Relaxed structures: Fm-3m Au(111) on Fm-3m Pd(111)

12 cells of Au(111) on 13 of Pd(111), with [1-21] along [3-41]; the film is strained by −1.3% and −1.3% in the plane and +1.9% along its normal. The learned potential PET-MAD placed the film on the substrate, for up to three pairs of terminations. DFT then relaxed up to 6 Å on each side of the interface, with the rest of the substrate held and the rest of the film rigid, and the same atoms of each slab alone.

The interface (Au60Pd78), relaxed in r2SCAN+rVV10:
138
Lattice="-2.7557 9.5462 0 -6.8894 -7.1597 0 0 0 38.4" pbc="T T F"
Pd -6.887 -3.978 7.515
Pd -4.131 -3.978 7.515
Pd -8.265 -1.591 7.515
Pd -5.509 -1.591 7.515
Pd -2.753 -1.591 7.515
Pd -6.887 0.795 7.515
Pd -4.131 0.795 7.515
Pd -1.375 0.795 7.515
Pd -8.265 3.182 7.515
Pd -5.509 3.182 7.515
Pd -2.753 3.182 7.515
Pd -4.131 5.568 7.515
Pd -2.753 7.955 7.515
Pd -6.888 -5.572 9.77
Pd -5.511 -3.185 9.77
Pd -6.888 -0.799 9.77
Pd -4.133 -0.799 9.77
Pd -1.377 -0.799 9.77
Pd -8.266 1.588 9.77
Pd -5.511 1.588 9.77
Pd -2.755 1.588 9.77
Pd -6.888 3.975 9.77
Pd -4.133 3.974 9.77
Pd -1.377 3.975 9.77
Pd -5.511 6.361 9.77
Pd -2.755 6.361 9.77
Pd -5.511 -4.773 11.998
Pd -6.889 -2.387 11.998
Pd -4.134 -2.387 11.998
Pd -8.267 0 11.998
Pd -5.512 0 11.998
Pd -2.756 0 11.998
Pd 0 0 11.998
Pd -6.889 2.387 11.998
Pd -4.134 2.387 11.998
Pd -1.378 2.387 11.998
Pd -5.512 4.773 11.998
Pd -2.756 4.773 11.998
Pd -4.134 7.16 11.998
Pd -6.897 -3.976 14.23
Pd -4.141 -3.965 14.236
Pd -8.279 -1.579 14.247
Pd -5.531 -1.591 14.236
Pd -2.768 -1.576 14.228
Pd -6.893 0.799 14.243
Pd -4.145 0.804 14.219
Pd -1.378 0.803 14.22
Pd -8.259 3.185 14.236
Pd -5.512 3.202 14.228
Pd -2.764 3.201 14.222
Pd -4.14 5.598 14.238
Pd -2.753 7.968 14.245
Pd -2.766 1.616 16.423
Pd -6.879 -5.574 16.463
Pd -5.536 -3.176 16.486
Pd -6.916 -0.774 16.502
Pd -4.184 -0.772 16.454
Pd -1.398 -0.778 16.462
Pd -8.263 1.612 16.504
Pd -5.521 1.639 16.457
Pd -6.881 4.016 16.484
Pd -4.131 4.044 16.462
Pd -1.381 3.994 16.47
Pd -5.541 6.411 16.484
Pd -2.766 6.404 16.509
Pd -0.07 -0.051 18.737
Pd -2.839 0.017 18.652
Pd -5.552 0.12 18.723
Pd -1.361 2.335 18.668
Pd -4.102 2.466 18.658
Pd -2.688 4.775 18.745
Pd -5.529 -4.794 18.765
Pd -6.876 -2.379 18.756
Pd -4.208 -2.342 18.755
Pd -8.281 0.03 18.792
Pd -6.896 2.466 18.751
Pd -5.495 4.827 18.758
Pd -4.197 7.153 18.757
Au -6.479 -6.176 21.143
Au -5.814 -3.465 21.128
Au -2.98 -2.709 21.135
Au -7.954 -1.529 21.111
Au -7.142 1.177 21.114
Au -6.535 3.998 21.125
Au -3.851 4.83 21.144
Au -2.997 7.719 21.11
Au -5.037 -0.813 21.152
Au -2.276 0.126 21.218
Au -4.461 1.961 21.214
Au -1.775 2.927 21.198
Au -5.34 -5.091 23.55
Au -7.408 -3.096 23.548
Au -6.722 -0.339 23.533
Au -8.78 1.664 23.529
Au -2.591 6.041 23.526
Au -4.642 -2.326 23.555
Au -1.877 -1.529 23.557
Au -3.962 0.452 23.586
Au -1.195 1.281 23.583
Au -6.05 2.446 23.556
Au -3.291 3.259 23.582
Au -5.351 5.234 23.551
Au -6.928 -4.703 25.949
Au -4.172 -3.908 25.949
Au -6.239 -1.919 25.949
Au -3.483 -1.123 25.949
Au -0.727 -0.328 25.949
Au -8.306 0.07 25.949
Au -5.55 0.865 25.949
Au -2.794 1.661 25.949
Au -7.617 2.854 25.949
Au -4.861 3.65 25.949
Au -2.105 4.445 25.949
Au -4.172 6.434 25.949
Au -6.462 -6.295 28.371
Au -5.773 -3.511 28.371
Au -3.018 -2.715 28.371
Au -7.84 -1.522 28.371
Au -5.084 -0.726 28.371
Au -2.329 0.069 28.371
Au -7.151 1.262 28.371
Au -4.396 2.058 28.371
Au -1.64 2.853 28.371
Au -6.462 4.047 28.371
Au -3.707 4.842 28.371
Au -3.018 7.626 28.371
Au -5.314 -5.104 30.853
Au -7.381 -3.115 30.853
Au -4.625 -2.319 30.853
Au -1.87 -1.524 30.853
Au -6.692 -0.331 30.853
Au -3.936 0.465 30.853
Au -1.181 1.261 30.853
Au -8.759 1.658 30.853
Au -6.003 2.454 30.853
Au -3.247 3.249 30.853
Au -5.314 5.238 30.853
Au -2.558 6.034 30.853

The strained slab of Fm-3m Au(111) alone (Au60), relaxed in r2SCAN+rVV10:
60
Lattice="-2.7557 9.5462 0 -6.8894 -7.1597 0 0 0 23.04" pbc="T T F"
Au -6.539 -6.287 6.704
Au -5.851 -3.503 6.704
Au -3.095 -2.707 6.704
Au -7.917 -1.514 6.705
Au -5.162 -0.718 6.705
Au -2.406 0.077 6.705
Au -7.228 1.271 6.704
Au -4.473 2.066 6.705
Au -1.717 2.862 6.705
Au -6.54 4.055 6.704
Au -3.784 4.851 6.705
Au -3.095 7.635 6.705
Au -5.37 -5.094 9.142
Au -7.437 -3.105 9.142
Au -4.681 -2.309 9.142
Au -1.926 -1.514 9.142
Au -6.748 -0.32 9.142
Au -3.993 0.475 9.142
Au -1.237 1.27 9.142
Au -8.815 1.668 9.142
Au -6.059 2.464 9.142
Au -3.303 3.259 9.142
Au -5.37 5.248 9.142
Au -2.614 6.043 9.142
Au -6.95 -4.696 11.523
Au -4.195 -3.901 11.523
Au -6.261 -1.912 11.523
Au -3.506 -1.116 11.523
Au -0.75 -0.321 11.523
Au -8.328 0.077 11.523
Au -5.572 0.872 11.523
Au -2.817 1.668 11.523
Au -7.639 2.861 11.523
Au -4.884 3.657 11.523
Au -2.128 4.452 11.523
Au -4.195 6.441 11.523
Au -6.485 -6.288 13.945
Au -5.796 -3.504 13.945
Au -3.04 -2.708 13.945
Au -7.863 -1.515 13.945
Au -5.107 -0.72 13.945
Au -2.351 0.076 13.945
Au -7.174 1.269 13.945
Au -4.418 2.065 13.945
Au -1.663 2.86 13.945
Au -6.485 4.053 13.945
Au -3.729 4.849 13.945
Au -3.04 7.633 13.945
Au -5.337 -5.097 16.427
Au -7.404 -3.108 16.427
Au -4.648 -2.312 16.427
Au -1.892 -1.517 16.427
Au -6.715 -0.324 16.427
Au -3.959 0.472 16.427
Au -1.203 1.268 16.427
Au -8.782 1.665 16.427
Au -6.026 2.461 16.427
Au -3.27 3.256 16.427
Au -5.337 5.245 16.427
Au -2.581 6.041 16.427
